Relaxed structures from a DFT study of Cl substituting for Co at the coincidence interface of B20 CoSi(001) with Ta-terminated WC-type TaN(0001)

They can include metastable forms and reference structures, such as a clean host or a free molecule. Learned potentials proposed many of the starting structures, and made any amorphous part.

A slab (Co80N63Si80Ta84, net moment 0.3 μB), relaxed in r2SCAN with the first 74 atoms held:
307
Lattice="8.7644 0 0 -4.3822 17.5288 0 0 0 33.45" pbc="T T F"
N 7.292 2.448 13.733
N 1.429 2.474 13.706
N 4.379 2.505 13.719
N -0.018 4.941 13.67
N 2.913 4.954 13.697
N 5.825 4.983 13.695
N -1.473 7.415 13.727
N 1.437 7.44 13.696
N 0.001 9.927 13.716
N 5.828 0.007 13.765
N 4.38 7.473 13.751
N 2.921 9.933 13.775
N 5.842 9.959 13.778
N -1.463 12.439 13.833
N 1.44 12.474 13.785
N 0.008 15.025 13.794
N -1.473 17.503 13.765
N 4.363 17.49 13.776
N 4.381 12.469 13.867
N -2.93 14.991 13.857
N 2.909 14.967 13.851
Ta 2.89 1.722 15.095
Ta 7.297 4.138 15.067
Ta 2.886 6.648 15.109
Ta -1.422 9.074 15.103
Ta 0.023 1.628 15.238
Ta 1.437 4.118 15.25
Ta 4.364 4.226 15.189
Ta 0.008 6.552 15.202
Ta 2.894 11.606 15.223
Ta -1.439 14.159 15.224
Ta -0.01 16.723 15.237
Ta 2.881 16.682 15.194
Ta 5.803 1.726 15.277
Ta 5.821 6.644 15.283
Ta 1.441 9.048 15.258
Ta 4.381 9.159 15.267
Ta 0.008 11.543 15.253
Ta 1.414 14.095 15.29
Ta 5.857 11.592 15.386
Ta 4.412 14.145 15.418
Ta -2.922 16.674 15.365
Co 3.571 2.941 17.19
Co 7.95 3.071 17.195
Co 3.635 7.631 17.232
Co -0.873 7.708 17.216
Si 7.155 0.812 17.318
Si 2.756 5.24 17.264
Si 7.116 5.425 17.272
Si 2.671 0.666 17.35
Si 2.774 9.882 17.358
Si -1.777 9.964 17.398
Co 3.743 12.031 17.443
Co -0.918 12.128 17.419
Co -0.904 16.055 17.429
Co 3.705 16.214 17.409
Si 2.769 14.113 17.507
Si 1.381 12.011 17.594
Si -1.949 14.087 17.613
Si 1.373 16.198 17.593
Si 1.377 7.549 17.685
Si 1.378 2.992 17.815
Si 5.741 3.105 17.772
Co 0.522 5.383 17.993
Co 4.878 5.384 18.036
Si 5.742 7.591 17.963
Co 0.504 9.844 18.002
Co 4.888 0.867 18.053
Co 0.491 0.895 18.177
Co 0.541 14.1 18.211
Si -3.023 16.18 18.212
Co 4.858 9.792 18.264
Si 5.747 11.91 18.281
Co 4.791 14.097 18.467
Ta -0.011 1.605 6.521
Ta 2.911 1.605 6.519
Ta 5.833 1.606 6.52
Ta 1.45 4.12 6.5
Ta 4.372 4.12 6.501
Ta 7.293 4.12 6.5
Ta -0.01 6.638 6.503
Ta 2.912 6.638 6.505
Ta 5.832 6.638 6.506
Ta -1.471 9.15 6.527
Ta 1.452 9.15 6.526
Ta 4.373 9.15 6.531
Ta -0.01 16.633 6.549
Ta -0.009 11.65 6.553
Ta 2.914 11.65 6.557
Ta 5.833 11.65 6.559
Ta -1.471 14.141 6.567
Ta 1.452 14.141 6.565
Ta 4.373 14.141 6.571
Ta -2.932 16.632 6.553
Ta 2.912 16.632 6.551
N 1.449 2.449 7.982
N 4.372 2.449 7.982
N 7.293 2.448 7.983
N -0.011 4.961 7.968
N 2.911 4.962 7.969
N 5.832 4.962 7.97
N -1.471 7.473 7.981
N 1.451 7.473 7.981
N 4.373 7.474 7.984
N -0.009 9.979 8.008
N 2.914 9.98 8.012
N 5.833 9.98 8.014
N -1.471 12.477 8.037
N 1.453 12.477 8.035
N 4.374 12.478 8.041
N -2.932 14.971 8.042
N -0.01 14.971 8.037
N 2.914 14.971 8.04
N -1.472 17.47 8.013
N 1.451 17.47 8.013
N 4.372 17.469 8.015
Ta -0.011 1.618 9.41
Ta 2.91 1.619 9.406
Ta 5.832 1.619 9.409
Ta 1.45 4.126 9.386
Ta 4.371 4.127 9.386
Ta 7.293 4.126 9.384
Ta -0.01 6.635 9.389
Ta 2.912 6.636 9.391
Ta 5.832 6.636 9.394
Ta -1.47 9.142 9.415
Ta 1.452 9.142 9.416
Ta 4.373 9.143 9.423
Ta -0.009 11.644 9.446
Ta -2.932 16.642 9.449
Ta -0.01 16.644 9.441
Ta 2.912 16.643 9.445
Ta 2.914 11.645 9.453
Ta 5.834 11.645 9.458
Ta -1.471 14.144 9.465
Ta 1.452 14.144 9.461
Ta 4.374 14.143 9.473
N 7.291 2.449 10.849
N 1.445 2.458 10.848
N 4.374 2.459 10.848
N -0.008 4.959 10.83
N 2.909 4.96 10.833
N 5.829 4.967 10.833
N -1.474 7.462 10.847
N 1.449 7.468 10.844
N 4.375 7.471 10.854
N -0.005 9.97 10.874
N 2.915 9.971 10.885
N 5.831 9.977 10.888
N -1.473 12.474 10.918
N 1.453 12.477 10.909
N 4.378 12.478 10.93
N -2.933 14.976 10.931
N -0.009 14.978 10.913
N 2.916 14.972 10.923
N -1.475 17.476 10.885
N 1.45 17.483 10.885
N 4.374 17.475 10.892
Ta -0.015 1.62 12.309
Ta 2.909 1.627 12.287
Ta 5.83 1.63 12.315
Ta 1.448 4.129 12.283
Ta 4.371 4.137 12.278
Ta 7.288 4.126 12.259
Ta -0.012 6.624 12.279
Ta 2.912 6.63 12.274
Ta 5.829 6.634 12.3
Ta -1.472 9.127 12.297
Ta 1.456 9.131 12.315
Ta 4.377 9.137 12.333
Ta -0.007 11.636 12.345
Ta 2.91 16.648 12.345
Ta -0.01 16.66 12.341
Ta 2.917 11.637 12.357
Ta 5.835 11.64 12.387
Ta -1.467 14.144 12.376
Ta 1.453 14.145 12.37
Ta 4.375 14.142 12.411
Ta -2.934 16.648 12.371
Co 2.654 4.357 19.347
Co 7.028 4.38 19.321
Si 3.553 2.198 19.438
Si 7.912 2.227 19.433
Si 3.536 6.64 19.416
Si -0.826 6.656 19.399
Co -1.705 8.826 19.433
Co 2.613 8.779 19.385
Co 2.62 17.488 19.428
Si -0.798 11.049 19.537
Co -1.684 17.503 19.517
Si 3.516 11.03 19.581
Co 2.608 13.116 19.561
Si -0.812 15.351 19.624
Si 3.49 15.407 19.643
Co -1.705 13.162 19.663
Si 0.515 4.418 20.173
Si 4.902 4.428 20.193
Si 0.512 8.825 20.217
Si 0.512 0.045 20.337
Si 4.908 0.026 20.29
Co 1.411 2.176 20.324
Co 5.785 2.165 20.295
Co 1.398 6.554 20.293
Co 5.794 6.572 20.285
Si 4.908 8.812 20.31
Co 1.399 10.926 20.435
Si 0.521 13.182 20.379
Co 5.796 10.948 20.453
Si 4.899 13.185 20.495
Co -2.973 15.337 20.509
Co 1.392 15.306 20.481
Co 3.604 3.117 21.578
Co 7.963 3.12 21.562
Si 2.715 5.241 21.618
Si 7.094 5.247 21.612
Co -0.773 7.483 21.578
Co 3.587 7.478 21.588
Si 2.714 0.882 21.703
Si 7.08 0.881 21.69
Si -1.646 9.621 21.704
Si 2.713 9.6 21.712
Co -0.769 11.858 21.73
Co 3.563 11.853 21.729
Co -0.771 16.272 21.73
Co 3.57 16.283 21.719
Si -1.658 14.021 21.823
Si 2.706 14.011 21.801
Si 1.337 3.066 22.447
Si 5.727 3.065 22.451
Co 0.468 5.299 22.49
Co 4.852 5.296 22.5
Si 1.352 7.43 22.462
Si 5.732 7.421 22.463
Co 0.463 0.926 22.565
Co 4.855 0.927 22.567
Co 0.472 9.666 22.576
Co 4.855 9.661 22.586
Si 1.346 11.804 22.585
Si 5.733 11.804 22.591
Si -3.055 16.219 22.583
Si 1.341 16.218 22.579
Co 0.481 14.06 22.67
Co 4.843 14.054 22.666
Co 2.652 4.369 23.777
Co 7.039 4.373 23.779
Co -1.726 8.725 23.817
Co 2.653 8.731 23.844
Co 2.656 0.003 23.863
Co 7.035 0.007 23.873
Si 3.544 2.249 23.881
Si 7.923 2.248 23.881
Si -0.829 6.598 23.873
Si 3.55 6.601 23.873
Co -1.726 13.125 23.927
Co 2.643 13.126 23.924
Si -0.829 10.973 23.963
Si 3.544 10.966 23.969
Si -0.844 15.383 23.98
Si 3.542 15.388 23.98
Si 0.519 0.069 24.746
Si 4.906 0.073 24.747
Co 1.411 2.216 24.707
Co 5.793 2.217 24.709
Si 0.529 4.434 24.675
Si 4.915 4.434 24.676
Co 1.414 6.572 24.697
Co 5.797 6.575 24.7
Si 0.536 8.796 24.725
Si 4.921 8.794 24.73
Co 5.803 10.936 24.775
Co 1.408 10.953 24.791
Si 0.527 13.189 24.805
Si 4.91 13.184 24.797
Co 1.414 15.349 24.795
Co -2.977 15.361 24.795
Co 3.551 3.151 25.976
Co 7.933 3.151 25.978
Co -0.827 7.502 25.987
Co 3.558 7.496 25.991
Co -0.832 11.877 26.069
Co 3.552 11.881 26.067
Co -0.831 16.306 26.056
Co 3.543 16.303 26.062
Si 2.676 5.28 26.249
Si 2.675 0.931 26.286
Si 7.056 0.929 26.283
Si 7.059 5.281 26.251
Si -1.7 9.632 26.308
Si 2.685 9.632 26.298
Si -1.698 14.048 26.325
Si 2.679 14.044 26.342
Co 0.489 5.335 26.815
Co 4.872 5.333 26.817
Co 0.487 0.986 26.855
Co 4.87 0.988 26.859
Si 1.312 3.147 26.866
Si 5.694 3.147 26.87
Si 1.319 7.487 26.88
Si 5.699 7.486 26.888
Co 0.493 9.695 26.871
Co 4.877 9.689 26.882
Si 1.319 11.891 26.948
Si 5.69 11.875 26.946
Co 0.488 14.111 26.915
Co 4.876 14.112 26.911
Si -3.073 16.306 26.932
Si 1.307 16.303 26.942
